Relaxed surfaces of Fe4Al2Co (R3m)

Miller indices refer to the conventional cell with roughly a = 4.1 Å, c = 34.8 Å. A slab's termination, or an adsorbate's site, needn't be the most stable one. Unless it was free, the lattice is the bulk crystal's, which may come from another functional.

A (0 1 -1 14) slab (20 Al, 10 Co and 40 Fe atoms, net moment 113.7 μB), relaxed in r2SCAN with the first 14 atoms held:
70
Lattice="4.0572 0 0 0 20.1489 0 0 0 22.4064" pbc="T T F"
Al 2.029 0.22 11.155
Fe 0 1.662 11.159
Fe 2.029 3.13 11.199
Fe 0 4.557 11.183
Al 2.029 5.981 11.162
Fe 0 7.468 11.228
Fe 2.029 8.885 11.197
Fe 0 10.302 11.166
Co 0 13.195 11.187
Al 2.029 14.667 11.233
Co 0 16.093 11.214
Fe 2.029 17.489 11.154
Fe 0 18.978 11.224
Al 2.029 11.803 11.252
Al 2.029 6.035 7.021
Fe 0 7.517 7.027
Al 2.029 11.741 7.004
Fe 0 15.93 6.998
Al 2.029 0.185 7.142
Co 0 1.636 7.149
Fe 0 4.567 7.092
Fe 0 10.257 7.056
Fe 0 13.271 7.098
Al 2.029 17.492 7.137
Co 0 18.912 7.161
Fe 2.029 3.013 7.257
Fe 2.029 8.884 7.264
Fe 2.029 14.622 7.299
Fe 0 0.185 9.107
Al 0 3.074 9.135
Fe 2.029 4.553 9.097
Fe 0 6.006 9.128
Fe 0 11.752 9.141
Fe 2.029 13.132 9.137
Fe 2.029 1.661 9.19
Fe 2.029 7.427 9.153
Al 0 8.864 9.154
Fe 2.029 10.36 9.178
Al 0 14.643 9.235
Co 2.029 16.056 9.184
Al 0 17.495 9.167
Co 2.029 18.921 9.186
Fe 2.029 1.66 13.222
Al 0 3.123 13.188
Fe 2.029 4.603 13.232
Fe 0 6.004 13.223
Fe 2.029 7.463 13.242
Al 0 8.986 13.244
Co 2.029 10.359 13.202
Al 0 11.827 13.249
Fe 0 14.621 13.237
Al 0 17.483 13.177
Fe 2.029 18.95 13.207
Fe 0 0.244 13.26
Co 2.029 13.246 13.261
Fe 2.029 16.074 13.27
Fe 2.029 3.142 15.103
Co 0 7.494 15.126
Fe 2.029 11.771 15.114
Fe 2.029 17.517 15.126
Co 0 10.398 15.245
Al 2.029 0.242 15.323
Fe 0 1.773 15.329
Fe 0 4.521 15.311
Al 2.029 6.065 15.341
Al 2.029 14.609 15.324
Fe 0 16.119 15.279
Fe 0 18.882 15.322
Al 2.029 8.999 15.355
Fe 0 13.207 15.416

A (11-20) slab (24 Al, 12 Co and 48 Fe atoms, net moment 136.3 μB), relaxed in r2SCAN:
84
Lattice="7.0273 0 0 2.3424 11.7096 0 0 0 24.283" pbc="T T F"
Al 2.36 1.611 6.936
Al 7.024 9.987 6.938
Fe 4.752 0.844 6.96
Fe 2.44 9.266 6.964
Fe 4.622 10.779 6.995
Fe 7.013 2.525 7.079
Fe 2.279 4.125 7.1
Al 6.981 5.082 7.071
Al 2.378 6.723 7.118
Co 7.072 7.538 7.135
Fe 0.013 0.014 7.171
Fe 4.675 3.348 7.212
Co 4.665 5.821 7.153
Fe 4.732 8.294 7.221
Fe 3.513 0.005 9.04
Fe 8.184 10.828 9.043
Fe 1.176 0.857 9.058
Al 5.821 1.619 9.116
Fe 3.459 2.526 9.072
Fe 1.139 3.365 9.127
Fe 5.834 4.141 9.129
Co 1.187 5.851 9.12
Al 5.881 6.724 9.132
Co 3.536 7.568 9.132
Fe 8.232 8.336 9.083
Fe 5.885 9.244 9.077
Al 3.516 10.024 9.106
Al 3.507 5.079 9.155
Fe 7.015 0.007 11.101
Fe 4.639 0.814 11.127
Al 2.293 1.642 11.118
Fe 6.976 2.55 11.14
Fe 4.634 3.341 11.124
Al 7.014 5.096 11.132
Co 4.691 5.857 11.142
Al 2.356 6.752 11.147
Co 7.059 7.571 11.12
Fe 4.714 8.334 11.137
Fe 2.381 9.248 11.136
Al 7.071 10 11.104
Fe 4.715 10.846 11.123
Fe 2.304 4.156 11.152
Fe 3.463 2.55 13.143
Fe 5.818 4.156 13.131
Co 1.177 5.857 13.141
Al 5.869 6.752 13.136
Fe 8.227 8.334 13.146
Fe 5.894 9.248 13.147
Fe 3.501 0.007 13.182
Fe 1.125 0.814 13.156
Al 5.807 1.642 13.165
Fe 1.12 3.341 13.159
Al 3.501 5.096 13.151
Co 3.546 7.571 13.163
Al 3.558 10 13.179
Fe 8.228 10.846 13.16
Al 7.021 5.079 15.128
Fe 7.027 0.005 15.243
Fe 4.689 0.857 15.225
Al 2.307 1.619 15.167
Fe 6.973 2.526 15.211
Fe 4.652 3.365 15.156
Fe 2.321 4.141 15.154
Co 4.7 5.851 15.163
Al 2.367 6.724 15.151
Co 7.05 7.568 15.151
Fe 4.718 8.336 15.2
Fe 2.371 9.244 15.206
Al 7.03 10.024 15.177
Fe 4.67 10.828 15.24
Fe 3.526 0.014 17.112
Fe 1.161 3.348 17.071
Co 8.178 5.821 17.13
Co 3.558 7.538 17.148
Fe 8.246 8.294 17.062
Fe 3.499 2.525 17.204
Fe 5.793 4.125 17.183
Al 3.468 5.082 17.212
Al 5.891 6.723 17.165
Fe 1.239 0.844 17.323
Al 5.874 1.611 17.347
Fe 5.954 9.266 17.319
Al 3.511 9.987 17.345
Fe 8.136 10.779 17.288

A (0001) slab (8 Al, 4 Co and 16 Fe atoms, net moment 45.4 μB), relaxed in r2SCAN with the first 10 atoms held:
28
Lattice="4.0572 0 0 0 7.0273 0 0 0 25.8496" pbc="T T F"
Al 0 2.342 11.213
Al 2.029 5.856 11.213
Fe 0 0 12.054
Fe 2.029 3.514 12.054
Fe 2.029 1.171 12.94
Fe 0 4.685 12.94
Fe 0 2.342 13.756
Fe 2.029 5.856 13.756
Al 0 0 14.567
Al 2.029 3.514 14.567
Co 0 0.01 7.37
Al 2.029 1.382 7.884
Al 0 4.571 7.976
Co 2.029 5.96 8.664
Co 0 2.267 8.789
Fe 2.029 3.545 9.47
Fe 0 6.987 9.664
Fe 2.029 1.194 10.457
Fe 0 4.656 10.455
Fe 0 4.728 15.425
Fe 2.029 1.132 15.592
Fe 0 2.401 16.085
Fe 2.029 5.77 16.397
Fe 0 0.098 17.084
Fe 2.029 3.278 17.209
Al 0 4.741 17.91
Al 2.029 0.763 18.292
Co 0 2.215 18.349

A (0 1 -1 11) slab (20 Al, 10 Co and 40 Fe atoms, net moment 112.2 μB), relaxed in r2SCAN with the first 26 atoms held:
70
Lattice="4.0572 0 0 2.0286 17.4096 0 0 0 25.7252" pbc="T T F"
Fe 2.029 7.934 10.788
Al 4.057 6.45 10.896
Fe 2.029 5.038 11.084
Fe 4.057 3.622 11.268
Fe 2.029 2.16 11.4
Al 4.057 0.727 11.565
Fe 4.057 16.764 11.797
Fe 2.029 15.277 11.902
Co 4.057 13.898 12.126
Al 2.029 12.484 12.311
Co 4.057 11.017 12.438
Al 2.029 9.642 12.667
Fe 4.057 8.141 12.757
Fe 2.029 6.737 12.954
Fe 4.057 5.334 13.151
Al 2.029 3.85 13.26
Fe 4.057 2.438 13.448
Fe 2.029 1.022 13.631
Fe 2.029 16.969 13.763
Al 4.057 15.537 13.929
Fe 2.029 14.164 14.16
Fe 4.057 12.677 14.265
Co 2.029 11.298 14.489
Al 4.057 9.884 14.674
Co 2.029 8.416 14.802
Al 4.057 7.041 15.03
Fe 2.029 4.726 7.196
Fe 4.057 2.954 7.346
Co 2.029 1.65 7.468
Al 4.057 0.199 7.583
Co 4.057 16.208 7.78
Al 2.029 14.802 7.907
Fe 4.057 13.238 7.963
Fe 4.057 10.589 8.381
Fe 2.029 11.968 8.419
Al 2.029 9.055 8.481
Fe 4.057 7.6 8.622
Fe 4.057 4.902 8.764
Fe 2.029 6.301 9.027
Al 2.029 3.349 9.249
Fe 4.057 1.927 9.444
Fe 2.029 0.446 9.561
Co 2.029 16.462 9.78
Al 4.057 15.047 9.927
Co 2.029 13.622 10.115
Al 4.057 12.218 10.333
Fe 2.029 10.705 10.415
Fe 4.057 9.316 10.56
Fe 2.029 5.563 15.161
Fe 4.057 4.134 15.324
Fe 2.029 2.736 15.489
Al 4.057 1.256 15.611
Fe 4.057 17.212 15.817
Fe 2.029 15.815 16.011
Fe 4.057 14.37 16.122
Al 2.029 12.906 16.283
Fe 4.057 11.537 16.47
Fe 2.029 10.076 16.696
Co 4.057 8.666 16.787
Co 4.057 5.838 17.074
Al 2.029 7.382 17.127
Al 2.029 4.444 17.412
Fe 2.029 1.494 17.51
Fe 4.057 2.888 17.557
Fe 4.057 0.158 17.891
Al 4.057 16.047 18.067
Fe 4.057 13.158 18.179
Fe 2.029 14.555 18.217
Al 4.057 10.245 18.528
Fe 2.029 11.833 18.588

A (11-23) slab (24 Al, 12 Co and 48 Fe atoms, net moment 137.2 μB), relaxed in r2SCAN with the first 32 atoms held:
84
Lattice="7.0273 0 0 -1.1712 11.884 0 0 0 25.9946" pbc="T T F"
Fe 5.856 10.505 10.79
Fe 3.514 11.31 10.929
Al 2.342 0.225 11.068
Fe 0 1.129 11.224
Fe 4.685 1.915 11.361
Fe 2.342 2.702 11.497
Al 0 3.631 11.658
Co 4.685 4.375 11.787
Al 2.342 5.255 11.939
Co 0 6.057 12.078
Fe 4.685 6.808 12.208
Fe 2.342 7.716 12.366
Al 0 8.458 12.494
Fe 4.685 9.286 12.638
Fe 2.342 10.159 12.789
Fe 0 10.964 12.928
Al 4.685 11.762 13.066
Fe 3.514 0.783 13.223
Fe 1.171 1.569 13.359
Fe 5.856 2.356 13.496
Al 3.514 3.284 13.657
Co 1.171 4.029 13.786
Al 5.856 4.909 13.938
Co 3.514 5.71 14.077
Fe 1.171 6.462 14.207
Fe 5.856 7.37 14.364
Al 3.514 8.111 14.493
Fe 1.171 8.94 14.636
Fe 5.856 9.813 14.788
Fe 3.514 10.617 14.927
Al 1.171 11.416 15.065
Fe 0 0.437 15.222
Al 2.576 0.869 7.152
Fe 0.224 1.833 7.329
Fe 4.679 2.624 7.538
Fe 2.324 3.344 7.506
Al -0.011 4.353 7.653
Co 4.677 5.031 7.833
Al 2.374 5.93 7.976
Co 0.045 6.767 8.142
Fe 2.449 8.465 8.253
Fe 4.742 7.447 8.352
Al 0.015 9.2 8.387
Fe 4.618 9.914 8.579
Fe -0.063 11.678 8.813
Fe 2.307 10.86 8.883
Al 5.784 0.525 8.973
Fe 3.532 1.488 9.288
Fe 1.217 2.269 9.426
Fe 5.891 3.007 9.497
Al 3.538 3.964 9.698
Co 1.204 4.719 9.8
Al 5.891 5.563 9.955
Co 3.534 6.397 10.102
Fe 1.2 7.173 10.201
Fe 5.882 8.056 10.347
Al 3.51 8.808 10.507
Fe 1.153 9.635 10.623
Fe 4.67 1.214 15.348
Fe 2.335 2.016 15.485
Al -0.004 2.952 15.63
Co 4.678 3.679 15.807
Al 2.338 4.562 15.915
Co -0.016 5.399 16.06
Fe 4.668 6.148 16.227
Fe 2.317 7.015 16.353
Al -0.045 7.823 16.468
Fe 4.647 8.635 16.647
Fe 2.341 9.427 16.686
Fe 0.134 10.342 17.146
Al 4.739 11.125 17.166
Fe 3.483 0.047 17.303
Fe 1.12 0.989 17.257
Fe 5.732 1.736 17.476
Al 3.393 2.608 17.698
Co 1.101 3.414 17.747
Al 5.835 4.27 17.918
Co 3.493 5.058 18.031
Fe 1.158 5.872 18.064
Fe 5.85 6.735 18.452
Al 3.424 7.457 18.578
Fe 1.049 8.402 18.599
Fe 5.666 9.107 18.686
Fe 3.097 10.008 18.815

A (01-18) slab (16 Al, 8 Co and 32 Fe atoms, net moment 90 μB), relaxed in r2SCAN with the first 20 atoms held:
56
Lattice="4.0572 0 0 0 14.9969 0 0 0 24.6981" pbc="T T F"
Al 2.029 6.76 10.57
Co 2.029 14.308 10.61
Fe 0 5.395 10.978
Al 0 12.941 11.016
Fe 2.029 4.026 11.383
Co 2.029 11.512 11.373
Fe 0 2.602 11.744
Al 0 10.191 11.816
Al 2.029 1.214 12.133
Fe 2.029 8.723 12.141
Fe 0 7.368 12.557
Fe 0 14.892 12.577
Fe 2.029 13.44 12.916
Fe 2.029 6.013 12.973
Al 0 4.564 13.314
Co 0 12.113 13.354
Fe 2.029 3.2 13.722
Al 2.029 10.746 13.76
Fe 0 1.83 14.126
Co 0 9.317 14.117
Fe 0 4.48 7.199
Fe 0 11.757 7.296
Fe 2.029 2.726 7.592
Fe 2.029 10.339 7.554
Al 0 8.919 7.776
Co 0 1.494 7.965
Al 2.029 0.091 8.236
Fe 2.029 7.544 8.159
Fe 2.029 4.902 8.701
Co 0 13.774 8.676
Fe 0 6.332 8.759
Al 2.029 12.398 9.03
Al 0 3.454 9.44
Fe 0 10.9 9.416
Fe 2.029 2.075 9.837
Fe 2.029 9.535 9.829
Fe 0 0.666 10.212
Fe 0 8.232 10.245
Fe 2.029 0.388 14.474
Al 2.029 8.011 14.488
Fe 0 6.584 14.87
Al 0 13.973 14.868
Fe 2.029 5.209 15.218
Fe 2.029 12.648 15.273
Fe 0 11.253 15.727
Fe 0 3.822 15.905
Co 2.029 9.866 16.025
Al 2.029 2.314 16.078
Fe 0 0.897 16.522
Al 0 8.685 16.571
Co 2.029 7.198 16.726
Fe 2.029 14.519 16.699
Al 0 5.992 17.304
Fe 0 13.281 17.313
Fe 2.029 4.467 17.428
Al 2.029 11.691 17.512
